Relaxed surfaces of Ta6O (C2/m)

Miller indices refer to the conventional cell with roughly a = 4.9 Å, b = 9.7 Å, c = 4.9 Å, beta = 95.8°. A slab's termination, or an adsorbate's site, needn't be the most stable one. Unless it was free, the lattice is the bulk crystal's, which may come from another functional.

A (010) slab (6 O and 36 Ta atoms), relaxed in r2SCAN:
42
Lattice="6.5378 0 0 0.0096 7.2229 0 0 0 27.7734" pbc="T T F"
O 6.331 0.357 6.679
O 3.075 2.401 6.679
Ta 1.505 3.436 7.314
Ta 4.64 3.431 7.312
Ta 1.373 6.544 7.314
Ta 4.775 6.549 7.312
Ta 3.055 1.288 8.629
Ta 6.352 1.47 8.629
Ta 3.082 5.008 8.858
Ta 6.334 4.972 8.858
Ta 4.688 3.109 10.297
Ta 1.458 3.158 10.307
Ta 1.42 6.823 10.307
Ta 4.728 6.872 10.297
Ta 3.027 1.362 11.888
Ta 6.379 1.395 11.888
Ta 3.115 4.992 11.931
Ta 6.301 4.988 11.931
O 1.434 1.379 13.525
Ta 4.704 2.941 13.521
Ta 1.438 3.429 13.528
O 4.708 4.99 13.524
Ta 1.44 6.552 13.528
Ta 4.712 7.04 13.521
Ta 3.027 1.377 15.118
Ta 6.379 1.381 15.118
Ta 3.115 5.007 15.16
Ta 6.301 4.974 15.16
Ta 4.684 3.212 16.742
Ta 4.732 6.769 16.742
Ta 1.454 3.26 16.752
Ta 1.424 6.72 16.752
Ta 3.06 1.361 18.191
Ta 6.346 1.397 18.191
Ta 6.328 4.899 18.42
Ta 3.087 5.081 18.42
Ta 1.502 2.938 19.737
Ta 4.637 2.933 19.735
Ta 1.376 7.043 19.737
Ta 4.779 7.048 19.735
O 3.067 3.968 20.37
O 6.348 6.012 20.37

A (13-1) slab (10 O and 60 Ta atoms), relaxed in r2SCAN with the first 28 atoms held:
70
Lattice="6.5378 0 0 -3.2544 14.508 0 0 0 25.8743" pbc="T T F"
Ta 4.919 3.395 10.887
Ta 3.292 10.649 10.887
Ta 3.317 0.801 11.038
Ta 0.053 5.642 11.044
Ta 1.69 8.055 11.038
Ta -1.574 12.896 11.044
Ta -0.053 0.775 11.061
Ta 3.221 5.616 11.067
Ta -1.68 8.029 11.061
Ta 1.593 12.87 11.067
Ta 1.619 3.022 11.219
Ta -0.008 10.276 11.219
O 4.901 1.86 12.254
O 3.274 9.114 12.254
Ta 1.645 0.698 13.289
Ta 0.018 7.952 13.289
Ta 3.317 2.945 13.446
Ta 4.954 5.358 13.44
Ta 1.69 10.199 13.446
Ta 3.327 12.612 13.44
Ta -0.053 2.919 13.469
Ta 1.584 5.332 13.463
Ta -1.68 10.173 13.469
Ta -0.043 12.586 13.463
Ta 4.883 0.325 13.621
Ta 3.256 7.579 13.621
O 0 6.417 14.656
O -1.627 13.671 14.656
O 1.618 4.016 7.713
O -1.597 7.244 7.682
O -0.009 11.27 7.713
O -3.224 14.498 7.682
Ta 4.98 0.796 8.692
Ta 3.185 3.239 8.72
Ta 3.353 8.05 8.692
Ta 1.558 10.493 8.72
Ta 1.589 0.716 8.764
Ta 0.071 3.297 8.767
Ta 4.872 5.522 8.835
Ta -0.038 7.97 8.764
Ta -1.557 10.551 8.767
Ta 3.245 12.776 8.835
Ta 1.669 5.788 8.855
Ta 0.042 13.042 8.855
Ta 0.038 0.286 15.844
Ta 1.652 2.699 15.8
Ta 4.874 2.672 15.832
Ta 3.269 5.127 15.82
Ta -1.589 7.54 15.844
Ta 3.247 9.926 15.832
Ta 0.025 9.953 15.8
Ta 1.642 12.381 15.82
Ta 3.224 0.289 15.879
Ta 1.597 7.543 15.879
Ta -0.009 4.921 16.014
Ta -1.636 12.175 16.014
Ta 0.017 2.641 17.978
Ta -1.61 9.895 17.978
Ta 4.911 0.274 18.063
Ta 3.243 2.527 18.105
Ta 3.284 7.528 18.063
Ta 1.616 9.781 18.105
Ta 1.607 0.231 18.152
Ta 1.711 5.042 18.186
Ta 4.826 5.031 18.187
Ta -0.02 7.485 18.152
Ta 0.083 12.296 18.186
Ta 3.199 12.285 18.187
O 3.274 4.3 19.238
O 1.647 11.554 19.238

A (001) slab (6 O and 36 Ta atoms), relaxed in r2SCAN:
42
Lattice="5.4051 0 0 1.0092 8.7015 0 0 0 29.4315" pbc="T T F"
O 1.021 8.598 7.655
Ta 4.595 1.457 8.73
Ta 5.15 4.27 8.736
Ta 5.396 7.167 8.683
Ta 2.756 8.647 8.721
Ta 2.111 2.829 8.778
Ta 2.666 5.69 8.842
Ta 3.678 3.446 10.898
Ta 1.452 7.79 10.947
Ta 3.248 0.682 11.103
Ta 0.714 2.123 11.091
Ta 1.099 5.01 11.094
Ta 3.948 6.469 11.117
O 5.165 0.444 12.302
O 3.002 4.79 12.303
Ta 1.691 0.232 13.48
Ta 2.026 3.118 13.478
Ta 4.916 4.569 13.475
Ta 5.219 7.47 13.482
Ta 4.491 1.808 13.668
Ta 2.292 6.157 13.66
Ta 3.467 3.837 15.764
Ta 1.27 8.19 15.772
Ta 3.748 6.877 15.95
Ta 3.042 1.077 15.957
Ta 0.527 2.527 15.953
Ta 0.862 5.414 15.952
O 4.956 0.856 17.128
O 2.793 5.202 17.129
Ta 1.454 0.636 18.337
Ta 1.839 3.522 18.341
Ta 4.71 4.964 18.329
Ta 5.019 7.878 18.314
Ta 4.28 2.2 18.534
Ta 2.111 6.557 18.484
Ta 6.301 8.657 20.59
Ta 2.808 1.375 20.695
Ta 0.442 2.817 20.653
Ta 3.363 4.189 20.702
Ta 0.806 5.7 20.71
Ta 3.571 7.18 20.749
O 2.541 5.749 21.776

A (131) slab (5 O and 30 Ta atoms), relaxed in r2SCAN:
35
Lattice="7.1101 0 0 -1.8277 6.9878 0 0 0 24.1474" pbc="T T F"
O 6.59 1.724 7.251
Ta 4.314 1.182 7.51
Ta 1.671 2.238 7.576
Ta 6.098 3.728 7.588
Ta 3.383 4.529 7.616
Ta 0.788 5.876 7.569
Ta 5.195 6.69 7.583
Ta 6.56 1.724 9.747
Ta 1.176 4.047 9.717
Ta 2.888 6.614 9.737
Ta 2.05 0.529 9.781
Ta 3.91 2.615 9.778
O 3.409 4.617 9.815
Ta 5.575 5.174 9.842
Ta 3.371 4.636 12.032
Ta 5.141 6.966 12.046
O 2.041 0.525 12.074
Ta 4.223 1.071 12.101
Ta 1.533 2.512 12.066
Ta 5.993 3.401 12.116
Ta 0.721 5.525 12.081
Ta 3.788 2.863 14.306
O 5.954 3.42 14.332
Ta 2.032 0.521 14.366
Ta 6.475 1.423 14.411
Ta 1.077 3.99 14.43
Ta 5.453 5.423 14.37
Ta 2.803 6.313 14.4
Ta 5.98 3.508 16.531
Ta 4.168 1.347 16.564
Ta 1.465 2.161 16.578
Ta 3.266 4.309 16.56
Ta 0.583 5.799 16.572
Ta 5.049 6.855 16.638
O 2.774 6.314 16.896
